Relaxed structures: Pt(111) on TiO2-ended SrTiO3(001) (cubic perovskite structure)

The metal film is strained to fit the substrate, and the learned potential PET-MAD placed it. DFT then relaxed the substrate's upper half and the film's two nearest planes, with the rest of the film rigid.

The substrate's slab alone (45 O, 15 Sr and 15 Ti atoms), relaxed in r2SCAN+rVV10:
75
Lattice="3.8971 3.8971 0 -11.6912 7.7941 0 0 0 30.349" pbc="T T F"
O -1.949 1.948 5.5
O 1.948 1.948 5.5
O -5.846 5.846 5.5
O -1.949 5.846 5.5
O -5.846 9.743 5.5
Sr 0.001 0.001 5.688
Sr -3.896 3.898 5.688
Sr 0.001 3.898 5.688
Sr -7.793 7.795 5.688
Sr -3.896 7.795 5.688
Ti -1.947 1.949 7.4
O 0 1.949 7.447
Ti 1.95 1.949 7.4
O -5.844 3.897 7.447
O -1.947 3.897 7.447
O 1.95 3.897 7.447
O -7.794 5.846 7.447
Ti -5.844 5.846 7.4
O -3.897 5.846 7.447
Ti -1.947 5.846 7.4
O 0 5.846 7.447
O -9.741 7.794 7.447
O -5.844 7.794 7.447
O -7.794 9.743 7.447
Ti -5.844 9.743 7.4
Sr 0 0 9.417
O -1.949 1.948 9.417
O 1.949 1.949 9.417
Sr -3.897 3.897 9.417
Sr 0 3.897 9.417
O -5.846 5.846 9.417
O -1.949 5.846 9.417
Sr -7.794 7.794 9.417
Sr -3.897 7.794 9.417
O -5.846 9.743 9.417
Ti -1.971 1.93 11.33
Ti 1.93 1.931 11.331
O -5.83 3.904 11.342
Ti -5.866 5.828 11.332
Ti -1.972 5.831 11.331
O -3.886 5.857 11.344
O -9.729 7.803 11.343
Ti -5.868 9.728 11.333
O -7.785 9.754 11.343
O 0.011 1.959 11.357
O -1.937 3.905 11.357
O 1.962 3.905 11.352
O -7.782 5.857 11.359
O 0.01 5.853 11.352
O -5.83 7.803 11.36
O -1.94 1.955 13.312
O -5.812 5.838 13.313
O -1.946 5.873 13.315
O -9.714 9.744 13.315
O -5.847 9.774 13.311
Sr -3.918 3.882 13.418
Sr -0.024 3.878 13.414
Sr -7.813 7.778 13.427
Sr -3.917 7.779 13.422
Sr -7.807 11.672 13.424
Ti -2.002 1.9 15.143
Ti 1.897 1.905 15.153
O 0.039 1.979 15.229
O -1.917 3.933 15.227
O 1.984 3.932 15.238
Ti -5.892 5.796 15.154
Ti -2 5.798 15.154
O -7.749 5.876 15.225
O 0.039 5.875 15.239
O -5.809 7.833 15.221
Ti -5.895 9.699 15.153
O -5.801 3.947 15.261
O -3.845 5.887 15.258
O -9.701 7.839 15.253
O -7.746 9.78 15.256

The strained film alone (48 Pt atoms), relaxed in r2SCAN+rVV10:
48
Lattice="3.8971 3.8971 0 -11.6912 7.7941 0 0 0 30.349" pbc="T T F"
Pt -0.188 0.441 17.741
Pt 1.759 2.389 17.74
Pt -0.839 3.039 17.741
Pt -3.438 3.689 17.739
Pt -6.033 4.341 17.736
Pt 1.11 4.988 17.741
Pt -1.489 5.637 17.74
Pt -4.085 6.29 17.735
Pt -6.683 6.937 17.738
Pt -9.281 7.587 17.741
Pt -4.734 8.886 17.739
Pt -7.331 9.535 17.741
Pt 0.365 2.34 20.12
Pt -2.234 2.989 20.119
Pt -4.83 3.639 20.12
Pt 2.314 4.288 20.12
Pt -0.285 4.938 20.12
Pt -2.881 5.587 20.12
Pt -5.478 6.237 20.114
Pt -8.078 6.886 20.119
Pt -10.677 7.535 20.119
Pt -3.531 8.185 20.116
Pt -6.13 8.834 20.118
Pt -8.728 9.484 20.118
Pt 1.563 1.673 22.466
Pt -1.035 2.323 22.466
Pt -3.633 2.973 22.466
Pt 3.512 3.622 22.466
Pt 0.914 4.272 22.466
Pt -1.684 4.921 22.466
Pt -4.282 5.571 22.466
Pt -6.881 6.22 22.466
Pt -9.479 6.87 22.466
Pt -2.334 7.519 22.466
Pt -4.932 8.169 22.466
Pt -7.53 8.818 22.466
Pt 0.048 1.24 24.733
Pt -2.55 1.89 24.733
Pt 1.996 3.189 24.733
Pt -0.602 3.838 24.733
Pt -3.2 4.488 24.733
Pt -5.798 5.138 24.733
Pt -8.396 5.787 24.733
Pt -1.251 6.437 24.733
Pt -3.849 7.086 24.733
Pt -6.447 7.736 24.733
Pt -9.046 8.385 24.733
Pt -7.097 10.334 24.733

The substrate's slab alone (45 O, 15 Sr and 15 Ti atoms), relaxed in r2SCAN+rVV10:
75
Lattice="3.8971 3.8971 0 -11.6912 7.7941 0 0 0 30.349" pbc="T T F"
O -1.949 1.948 5.5
O 1.948 1.948 5.5
O -5.846 5.846 5.5
O -1.949 5.846 5.5
O -5.846 9.743 5.5
Sr 0.001 0.001 5.688
Sr -3.896 3.898 5.688
Sr 0.001 3.898 5.688
Sr -7.793 7.795 5.688
Sr -3.896 7.795 5.688
Ti -1.947 1.949 7.4
O 0 1.949 7.447
Ti 1.95 1.949 7.4
O -5.844 3.897 7.447
O -1.947 3.897 7.447
O 1.95 3.897 7.447
O -7.794 5.846 7.447
Ti -5.844 5.846 7.4
O -3.897 5.846 7.447
Ti -1.947 5.846 7.4
O 0 5.846 7.447
O -9.741 7.794 7.447
O -5.844 7.794 7.447
O -7.794 9.743 7.447
Ti -5.844 9.743 7.4
Sr 0 0 9.417
O -1.949 1.948 9.417
O 1.949 1.949 9.417
Sr -3.897 3.897 9.417
Sr 0 3.897 9.417
O -5.846 5.846 9.417
O -1.949 5.846 9.417
Sr -7.794 7.794 9.417
Sr -3.897 7.794 9.417
O -5.846 9.743 9.417
Ti -1.934 1.936 11.334
Ti -5.831 5.833 11.334
Ti -1.934 5.833 11.334
Ti -9.728 9.73 11.334
Ti -5.831 9.73 11.334
O -0.007 1.956 11.353
O -5.855 3.903 11.353
O -1.958 3.903 11.353
O 1.94 3.903 11.353
O -7.801 5.853 11.353
O -3.904 5.853 11.353
O -0.007 5.853 11.353
O -9.752 7.8 11.353
O -5.855 7.8 11.353
O -7.801 9.75 11.353
O -1.961 1.96 13.315
O 1.936 1.96 13.315
O -5.858 5.858 13.315
O -1.961 5.858 13.315
O -5.858 9.755 13.315
Sr -3.88 3.88 13.422
Sr 0.018 3.88 13.422
Sr -7.777 7.777 13.422
Sr -3.88 7.777 13.422
Sr -7.777 11.674 13.422
Ti -1.9 1.9 15.153
O -0.041 1.986 15.243
O -5.883 3.938 15.243
O -1.986 3.938 15.243
O 1.911 3.938 15.243
Ti -5.797 5.797 15.153
Ti -1.9 5.797 15.153
O -7.836 5.883 15.243
O -3.939 5.883 15.243
O -0.041 5.883 15.243
O -9.78 7.835 15.243
O -5.883 7.835 15.243
Ti -9.694 9.694 15.153
Ti -5.797 9.694 15.153
O -7.836 9.78 15.243

The strained film alone (48 Pt atoms), relaxed in r2SCAN+rVV10:
48
Lattice="3.8971 3.8971 0 -11.6912 7.7941 0 0 0 30.349" pbc="T T F"
Pt -0.302 0.782 17.389
Pt 1.646 2.73 17.389
Pt -0.952 3.38 17.389
Pt -3.55 4.029 17.389
Pt -6.148 4.679 17.389
Pt 0.997 5.328 17.389
Pt -1.602 5.978 17.389
Pt -4.2 6.627 17.389
Pt -6.798 7.277 17.389
Pt -9.396 7.926 17.389
Pt -4.849 9.225 17.389
Pt -7.447 9.875 17.389
Pt 0.13 2.314 19.742
Pt -2.468 2.963 19.742
Pt -5.066 3.613 19.742
Pt 2.078 4.262 19.742
Pt -0.52 4.912 19.742
Pt -3.118 5.561 19.742
Pt -5.716 6.211 19.742
Pt -8.314 6.86 19.742
Pt -10.912 7.51 19.742
Pt -3.767 8.159 19.742
Pt -6.365 8.809 19.742
Pt -8.963 9.458 19.742
Pt 1.199 1.252 22.069
Pt -1.399 1.902 22.069
Pt 3.147 3.201 22.069
Pt 0.549 3.85 22.069
Pt -2.049 4.5 22.069
Pt -4.647 5.149 22.069
Pt -7.245 5.799 22.069
Pt -0.1 6.448 22.069
Pt -2.698 7.098 22.069
Pt -5.296 7.747 22.069
Pt -7.894 8.397 22.069
Pt -5.946 10.345 22.069
Pt -0.317 0.819 24.336
Pt 1.632 2.768 24.336
Pt -0.966 3.417 24.336
Pt -3.564 4.067 24.336
Pt -6.162 4.716 24.336
Pt 0.982 5.366 24.336
Pt -1.616 6.015 24.336
Pt -4.214 6.665 24.336
Pt -6.812 7.314 24.336
Pt -9.41 7.964 24.336
Pt -4.863 9.263 24.336
Pt -7.461 9.912 24.336
